Relaxed structures: LaAlO3/La0.5Bi0.5AlO3 on Sr0.5Pb0.5GeO3(001)

Each layer is strained to the substrate's lattice, and an alloy is one ordered cell. In a superlattice, the layers' middles were held while the interfaces relaxed.

A superlattice of the two layers (Al24Bi6La18O72), relaxed in r2SCAN:
120
Lattice="5.404 0 0 0 5.404 0 0 0 45.1491" pbc="T T T"
Al 2.701 2.702 0.001
O 4.009 4.102 0.13
O 4.095 1.392 0.179
La 2.723 5.334 1.842
O 0.238 0.116 1.882
Bi 0.038 2.442 1.921
O 2.423 2.7 1.884
O 3.96 1.254 3.558
O 4.142 3.966 3.587
Al 2.708 2.709 3.757
Al 5.398 5.396 3.759
O 1.247 1.453 3.933
O 1.444 4.156 3.953
La 2.68 0.082 5.637
O 2.998 2.689 5.637
Bi 5.387 2.94 5.637
O 5.149 5.297 5.637
O 1.306 1.395 7.331
O 1.4 4.109 7.306
Al 0 0 7.517
Al 2.702 2.702 7.517
O 4.004 1.295 7.728
O 4.098 4.009 7.703
O 0.259 0.111 9.396
Bi 0.006 2.463 9.396
O 2.402 2.71 9.396
La 2.722 5.329 9.396
O 4.004 1.295 11.064
O 4.098 4.009 11.089
Al 0 0 11.275
Al 2.702 2.702 11.275
O 1.306 1.395 11.462
O 1.4 4.109 11.486
La 2.682 0.075 13.155
O 3.002 2.694 13.155
Bi 5.398 2.941 13.155
O 5.145 5.293 13.155
O 1.381 4.087 14.827
O 1.327 1.373 14.862
Al 5.397 0 15.034
Al 2.713 2.697 15.031
O 4.015 1.304 15.232
O 4.077 4.027 15.215
O 0.246 0.112 16.918
Bi 0.047 2.459 16.922
O 2.411 2.712 16.917
La 2.725 5.318 16.906
O 3.93 1.221 18.616
O 4.183 3.924 18.625
Al 0.004 0.005 18.795
Al 2.697 2.696 18.796
O 1.224 1.476 18.959
O 1.47 4.179 18.98
Bi 5.352 2.951 20.631
La 2.684 0.064 20.715
O 2.974 2.711 20.669
O 5.174 5.285 20.67
O 1.405 1.296 22.425
O 1.301 4.007 22.386
Al 5.399 0.034 22.57
Al 2.7 2.703 22.555
O 4.078 1.376 22.723
O 4.005 4.099 22.714
O 2.487 2.72 24.437
La 5.401 2.713 24.42
O 0.213 5.396 24.44
La 2.706 0.011 24.457
O 4.04 1.343 26.167
O 4.07 4.042 26.178
Al 0.002 0.004 26.323
Al 2.702 2.709 26.322
O 1.338 1.371 26.466
O 1.369 4.075 26.477
La 2.701 0.006 28.208
O 5.195 0.006 28.204
La 0.002 2.707 28.2
O 2.911 2.7 28.204
O 1.35 1.352 29.939
O 1.352 4.054 29.939
Al 0 0 30.086
Al 2.702 2.702 30.086
O 4.052 1.35 30.233
O 4.054 4.052 30.233
O 0.207 0 31.969
O 2.495 2.702 31.969
La 5.402 2.701 31.969
La 2.704 5.403 31.969
O 4.052 1.35 33.705
O 4.054 4.052 33.705
Al 0 0 33.852
Al 2.702 2.702 33.852
O 1.35 1.352 33.999
O 1.352 4.054 33.999
La 2.7 0.001 35.735
O 5.197 0 35.735
La 0.002 2.703 35.735
O 2.909 2.702 35.735
O 1.355 1.344 37.472
O 1.347 4.047 37.465
Al 2.701 2.701 37.617
Al 0 5.401 37.617
O 4.057 1.353 37.768
O 4.049 4.055 37.762
O 2.49 2.708 39.499
La 5.401 2.698 39.502
O 0.211 5.391 39.499
La 2.703 5.399 39.495
O 4.038 1.332 41.22
O 4.063 4.036 41.239
Al 2.702 2.695 41.382
Al 5.401 5.4 41.38
O 1.336 1.359 41.523
O 1.361 4.059 41.542
La 2.698 5.392 43.246
O 5.186 0.015 43.263
La 0.004 2.69 43.283
O 2.921 2.679 43.266
O 1.387 1.318 44.986
O 1.337 4.041 44.97
Al 0.008 5.369 45.133
